Relaxed structures: P63/mmc Sr(0001) on I41/amd Mo2N(001)

6 cells of Sr(0001) on 5 of Mo2N(001), with [11-20] along [100]; the film is strained by −0.5% and −4.2% in the plane and +0.3% along its normal. The learned potential PET-MAD placed the film on the substrate, for up to three pairs of terminations. DFT then relaxed up to 6 Å on each side of the interface, with the rest of the substrate held and the rest of the film rigid, and the same atoms of each slab alone.

The interface (Mo60N30Sr24), relaxed in r2SCAN+rVV10:
114
Lattice="4.2552 0 0 0 21.2762 0 0 0 38.4" pbc="T T F"
N 4.229 2.052 7.491
N 4.229 6.308 7.491
N 4.229 10.563 7.491
N 4.229 14.818 7.491
N 4.229 19.073 7.491
Mo 2.103 2.256 7.786
Mo 4.241 4.224 7.833
Mo 2.103 6.511 7.786
Mo 4.241 8.479 7.833
Mo 2.103 10.767 7.786
Mo 4.241 12.735 7.833
Mo 2.103 15.022 7.786
Mo 4.241 16.99 7.833
Mo 2.103 19.277 7.786
Mo 4.241 21.245 7.833
Mo 2.104 0.007 9.543
Mo 2.104 4.263 9.543
Mo 2.104 8.518 9.543
Mo 2.104 12.773 9.543
Mo 2.104 17.028 9.543
Mo 4.226 2.08 9.66
Mo 4.226 6.335 9.66
Mo 4.226 10.59 9.66
Mo 4.226 14.845 9.66
Mo 4.226 19.101 9.66
N 2.089 2.107 9.783
N 2.089 6.362 9.783
N 2.089 10.617 9.783
N 2.089 14.873 9.783
N 2.089 19.128 9.783
Mo 4.221 0.022 11.587
Mo 4.221 4.277 11.587
Mo 4.221 8.533 11.587
Mo 4.221 12.788 11.587
Mo 4.221 17.043 11.587
N 2.077 0.001 11.668
N 2.077 4.256 11.668
N 2.077 8.511 11.668
N 2.077 12.767 11.668
N 2.077 17.022 11.668
Mo 2.145 2.131 11.852
Mo 2.145 6.386 11.852
Mo 2.145 10.641 11.852
Mo 2.145 14.897 11.852
Mo 2.145 19.152 11.852
Mo 4.249 2.131 13.478
Mo 4.242 6.38 13.476
Mo 0.004 10.636 13.474
Mo 4.246 14.895 13.466
Mo 0.005 19.155 13.482
N 4.241 0.004 13.7
N 4.222 4.255 13.697
N 4.229 8.51 13.688
N 4.246 12.768 13.681
N 4.249 17.025 13.684
Mo 2.118 -0.001 13.76
Mo 2.092 4.251 13.755
Mo 2.103 8.512 13.758
Mo 2.118 12.769 13.756
Mo 2.12 17.022 13.757
N 0.014 14.898 15.541
N 4.221 2.127 15.563
N 4.214 6.386 15.559
N 4.235 10.643 15.553
N 4.254 19.154 15.564
Mo 2.101 2.121 15.705
Mo 2.078 6.413 15.692
Mo 2.135 10.673 15.675
Mo 2.113 14.894 15.664
Mo 2.144 19.128 15.692
Mo 4.252 0.022 15.842
Mo 4.206 4.256 15.832
Mo 4.221 8.495 15.818
Mo 4.245 12.762 15.811
Mo 4.25 17.04 15.815
Mo 2.149 8.558 17.543
Mo 2.123 12.785 17.543
Mo 2.11 16.991 17.539
Mo 4.218 2.188 17.616
Mo 1.98 4.283 17.559
Mo 4.114 6.322 17.61
Mo 0.09 10.582 17.582
Mo 4.115 14.913 17.564
Mo 0.084 19.226 17.608
Mo 2.2 21.254 17.583
N 2.003 6.423 17.831
N 2.205 10.672 17.797
N 2.003 14.888 17.79
N 2.199 19.117 17.81
N 2.092 2.133 17.852
Sr 0.745 0.576 20.423
Sr 3.223 3.97 20.441
Sr 1.199 7.389 20.378
Sr 2.681 10.982 20.362
Sr 1.506 14.78 20.354
Sr 2.661 18.532 20.351
Sr 0.773 17.191 24.012
Sr 0.905 3.012 24.08
Sr 3.028 6.527 24.067
Sr 0.824 10.051 24.059
Sr 3.057 13.604 24.067
Sr 2.968 20.762 24.058
Sr 0.852 0.503 27.606
Sr 2.98 4.049 27.606
Sr 0.852 7.595 27.606
Sr 2.98 11.141 27.606
Sr 0.852 14.687 27.606
Sr 2.98 18.233 27.606
Sr 0.86 2.977 31.063
Sr 2.988 6.523 31.063
Sr 0.86 10.069 31.063
Sr 2.988 13.615 31.063
Sr 0.86 17.161 31.063
Sr 2.988 20.707 31.063

The strained slab of P63/mmc Sr(0001) alone (Sr24), relaxed in r2SCAN+rVV10:
24
Lattice="4.2552 0 0 0 21.2762 0 0 0 24" pbc="T T F"
Sr 0.38 0.566 6.786
Sr 2.507 4.114 6.785
Sr 0.381 7.665 6.778
Sr 2.51 11.205 6.775
Sr 0.381 14.754 6.772
Sr 2.511 18.299 6.785
Sr 0.376 3.068 10.24
Sr 2.506 6.617 10.233
Sr 0.381 10.166 10.234
Sr 2.503 13.715 10.23
Sr 0.39 17.258 10.238
Sr 2.506 20.802 10.239
Sr 0.371 0.501 13.771
Sr 2.499 4.047 13.771
Sr 0.371 7.593 13.771
Sr 2.499 11.139 13.771
Sr 0.371 14.685 13.771
Sr 2.499 18.231 13.771
Sr 0.38 2.974 17.228
Sr 2.507 6.52 17.228
Sr 0.38 10.066 17.228
Sr 2.507 13.613 17.228
Sr 0.38 17.159 17.228
Sr 2.507 20.704 17.228
